Relaxed surfaces of SrGa4O7 (C2/c)

Miller indices refer to the conventional cell with roughly a = 13.5 Å, b = 9.2 Å, c = 5.7 Å, beta = 105.8°. A slab's termination, or an adsorbate's site, needn't be the most stable one. Unless it was free, the lattice is the bulk crystal's, which may come from another functional.

A (110) slab with H2O added as an adsorbate (16 Ga, 2 H, 29 O and 4 Sr atoms), relaxed in r2SCAN with the first 16 atoms held:
51
Lattice="-3.8743 7.9581 0 -7.5513 -7.9581 0 0 0 21.8508" pbc="T T F"
O -10.278 -1.335 6.476
O -4.575 -1.347 6.491
O -7.02 -4.853 7.032
Ga -3.113 -0.545 7.05
O -5.229 3.075 7.014
Ga -8.823 -0.537 7.055
O -1.818 -1.73 7.233
Sr -9.05 -3.777 7.304
O -7.532 -1.724 7.252
Sr -7.24 4.171 7.309
O -3.02 1.097 7.749
Ga -5.847 -1.351 7.833
O -8.729 1.097 7.77
Ga -4.008 6.61 7.81
Ga -6.591 -6.048 8.226
Ga -4.759 1.904 8.213
O -0.213 0.402 8.512
O -5.88 0.388 8.577
O -5.04 -2.615 8.846
O -3.269 5.316 8.879
Ga -7.494 1.129 9.223
Ga -1.814 1.041 9.282
O -7.183 2.901 9.351
O -1.487 2.811 9.539
O -6.142 -5.478 9.933
O -4.31 2.444 9.944
Ga -5.752 -3.696 10.078
Ga -3.928 4.207 10.138
O -8.242 -0.006 10.389
O -2.554 -0.049 10.503
O -7.411 -2.946 10.645
O -5.53 4.859 10.919
Ga -8.506 -4.377 11.091
Ga -6.758 3.446 11.069
O -4.573 -3.755 11.533
Ga -7.488 -1.26 11.481
Ga -1.935 -1.362 11.647
O -2.65 4.371 11.586
Sr -4.53 0.86 11.86
O -5.838 -1.081 12.134
Sr -9.214 1.543 12.141
O -6.669 1.996 12.098
O -4.145 7.093 12.215
Ga -10.291 -1.889 12.254
O -7.669 -5.194 12.509
Ga -4.747 -2.397 12.81
O -8.792 -1.143 12.8
O -3.23 -1.402 12.923
H -7.333 -4.518 13.12
O -5.597 -3.467 14.042
H -5.878 -3.028 14.849

A (110) slab with H2O added as an adsorbate (16 Ga, 2 H, 29 O and 4 Sr atoms), relaxed in r2SCAN with the first 16 atoms held:
51
Lattice="-3.8743 7.9581 0 -7.5513 -7.9581 0 0 0 21.8508" pbc="T T F"
O -10.278 -1.335 6.476
O -4.575 -1.347 6.491
O -7.02 -4.853 7.032
Ga -3.113 -0.545 7.05
O -5.229 3.075 7.014
Ga -8.823 -0.537 7.055
O -1.818 -1.73 7.233
Sr -9.05 -3.777 7.304
O -7.532 -1.724 7.252
Sr -7.24 4.171 7.309
O -3.02 1.097 7.749
Ga -5.847 -1.351 7.833
O -8.729 1.097 7.77
Ga -4.008 6.61 7.81
Ga -6.591 -6.048 8.226
Ga -4.759 1.904 8.213
O -5.923 0.397 8.531
O -7.723 -7.565 8.554
O -3.202 5.34 8.818
O -5.101 -2.633 8.907
Ga -1.786 1.129 9.206
Ga -7.521 1.04 9.296
O -1.456 2.899 9.342
O -7.209 2.813 9.538
O -4.299 2.483 9.916
O -6.157 -5.512 9.961
Ga -3.915 4.267 10.058
Ga -5.77 -3.749 10.153
O -2.537 0.003 10.381
O -8.247 -0.031 10.54
O -5.58 5.016 10.61
O -7.371 -3.092 10.929
Ga -8.592 -4.513 11.064
Ga -6.672 3.59 11.08
Ga -1.774 -1.26 11.456
O -2.734 4.209 11.513
O -4.49 -3.591 11.598
Ga -7.642 -1.36 11.676
Sr -10.231 0.877 11.889
O -8.506 -5.949 12.113
Sr -3.489 1.561 12.142
O -3.984 6.886 12.071
Ga -4.569 -1.894 12.271
O -5.981 -0.879 12.268
O -5.833 2.78 12.5
O -3.057 -1.155 12.792
Ga -2.913 5.572 12.785
O -8.95 -1.396 12.937
H -5.531 3.468 13.116
O -3.756 4.505 14.015
H -3.994 4.927 14.844

A (110) slab with NH3 added as an adsorbate (16 Ga, 3 H, 1 N, 28 O and 4 Sr atoms), relaxed in r2SCAN with the first 16 atoms held:
52
Lattice="-3.8743 7.9581 0 -7.5513 -7.9581 0 0 0 21.8508" pbc="T T F"
O -10.278 -1.335 6.476
O -4.575 -1.347 6.491
O -7.02 -4.853 7.032
Ga -3.113 -0.545 7.05
O -5.229 3.075 7.014
Ga -8.823 -0.537 7.055
O -1.818 -1.73 7.233
Sr -9.05 -3.777 7.304
O -7.532 -1.724 7.252
Sr -7.24 4.171 7.309
O -3.02 1.097 7.749
Ga -5.847 -1.351 7.833
O -8.729 1.097 7.77
Ga -4.008 6.61 7.81
Ga -6.591 -6.048 8.226
Ga -4.759 1.904 8.213
O -0.21 0.402 8.51
O -5.882 0.39 8.575
O -5.037 -2.615 8.847
O -3.275 5.32 8.886
Ga -7.493 1.134 9.221
Ga -1.812 1.041 9.274
O -7.182 2.906 9.369
O -1.485 2.81 9.524
O -6.137 -5.473 9.931
O -4.309 2.445 9.94
Ga -5.743 -3.688 10.092
Ga -3.944 4.21 10.139
O -8.266 -0.013 10.364
O -2.531 -0.035 10.515
O -7.427 -2.953 10.605
O -5.535 4.857 10.941
Ga -8.511 -4.383 11.078
Ga -6.776 3.451 11.096
Ga -7.492 -1.27 11.438
O -4.584 -3.747 11.567
O -2.658 4.355 11.582
Ga -1.931 -1.356 11.662
Sr -4.523 0.873 11.86
O -5.826 -1.068 12.026
Sr -9.243 1.505 12.104
O -6.684 1.999 12.126
O -4.133 7.082 12.238
Ga -10.284 -1.91 12.257
O -7.673 -5.188 12.5
Ga -4.777 -2.353 12.832
O -8.769 -1.175 12.785
O -3.24 -1.373 12.917
H -7.343 -4.502 13.11
N -5.764 -3.227 14.179
H -6.368 -2.569 14.664
H -5.193 -3.652 14.901

A (110) slab with NH3 added as an adsorbate (16 Ga, 3 H, 1 N, 28 O and 4 Sr atoms), relaxed in r2SCAN with the first 16 atoms held:
52
Lattice="-3.8743 7.9581 0 -7.5513 -7.9581 0 0 0 21.8508" pbc="T T F"
O -10.278 -1.335 6.476
O -4.575 -1.347 6.491
O -7.02 -4.853 7.032
Ga -3.113 -0.545 7.05
O -5.229 3.075 7.014
Ga -8.823 -0.537 7.055
O -1.818 -1.73 7.233
Sr -9.05 -3.777 7.304
O -7.532 -1.724 7.252
Sr -7.24 4.171 7.309
O -3.02 1.097 7.749
Ga -5.847 -1.351 7.833
O -8.729 1.097 7.77
Ga -4.008 6.61 7.81
Ga -6.591 -6.048 8.226
Ga -4.759 1.904 8.213
O -0.209 0.402 8.509
O -5.881 0.388 8.578
O -5.038 -2.614 8.848
O -3.272 5.32 8.884
Ga -7.493 1.131 9.223
Ga -1.812 1.043 9.272
O -7.182 2.904 9.367
O -1.484 2.812 9.518
O -6.14 -5.472 9.933
O -4.309 2.445 9.94
Ga -5.742 -3.687 10.093
Ga -3.943 4.21 10.136
O -8.259 -0.011 10.376
O -2.534 -0.037 10.506
O -7.424 -2.953 10.618
O -5.534 4.859 10.934
Ga -8.514 -4.382 11.073
Ga -6.771 3.451 11.092
Ga -7.491 -1.269 11.453
O -4.576 -3.741 11.56
O -2.658 4.357 11.58
Ga -1.929 -1.354 11.654
Sr -4.523 0.864 11.857
O -5.83 -1.077 12.063
Sr -9.239 1.52 12.114
O -6.679 2.003 12.127
O -4.132 7.087 12.226
Ga -10.286 -1.907 12.252
O -7.695 -5.21 12.493
Ga -4.763 -2.361 12.843
O -8.775 -1.172 12.792
O -3.233 -1.371 12.912
H -7.387 -4.536 13.124
N -5.678 -3.279 14.21
H -6.294 -2.654 14.721
H -5.064 -3.683 14.91

A (110) slab (16 Ga, 28 O and 4 Sr atoms), relaxed in r2SCAN with the first 16 atoms held:
48
Lattice="-3.8743 7.9581 0 -7.5513 -7.9581 0 0 0 21.8508" pbc="T T F"
O -10.278 -1.335 6.476
O -4.575 -1.347 6.491
O -7.02 -4.853 7.032
Ga -3.113 -0.545 7.05
O -5.229 3.075 7.014
Ga -8.823 -0.537 7.055
O -1.818 -1.73 7.233
Sr -9.05 -3.777 7.304
O -7.532 -1.724 7.252
Sr -7.24 4.171 7.309
O -3.02 1.097 7.749
Ga -5.847 -1.351 7.833
O -8.729 1.097 7.77
Ga -4.008 6.61 7.81
Ga -6.591 -6.048 8.226
Ga -4.759 1.904 8.213
O -5.908 0.4 8.544
O -0.197 0.406 8.523
O -5.068 -2.601 8.91
O -3.231 5.353 8.881
Ga -1.799 1.125 9.24
Ga -7.509 1.12 9.26
O -7.183 2.894 9.441
O -1.458 2.896 9.421
O -6.108 -5.511 9.932
O -4.258 2.449 9.911
Ga -5.765 -3.741 10.111
Ga -3.932 4.222 10.09
O -2.498 -0.013 10.442
O -8.208 -0.012 10.467
O -7.367 -3.021 10.828
O -5.533 4.945 10.803
Ga -8.525 -4.523 11.126
Ga -6.681 3.441 11.137
Ga -7.432 -1.268 11.54
Ga -1.719 -1.264 11.517
O -4.545 -3.711 11.601
O -2.711 4.249 11.58
Sr -9.944 1.163 12.049
Sr -4.2 1.173 12.041
O -5.748 -0.887 12.12
O -3.909 7.069 12.099
O -8.095 -5.713 12.324
Ga -10.168 -2.075 12.294
Ga -4.452 -2.07 12.3
O -6.207 2.276 12.341
O -8.713 -1.276 12.874
O -2.991 -1.267 12.86
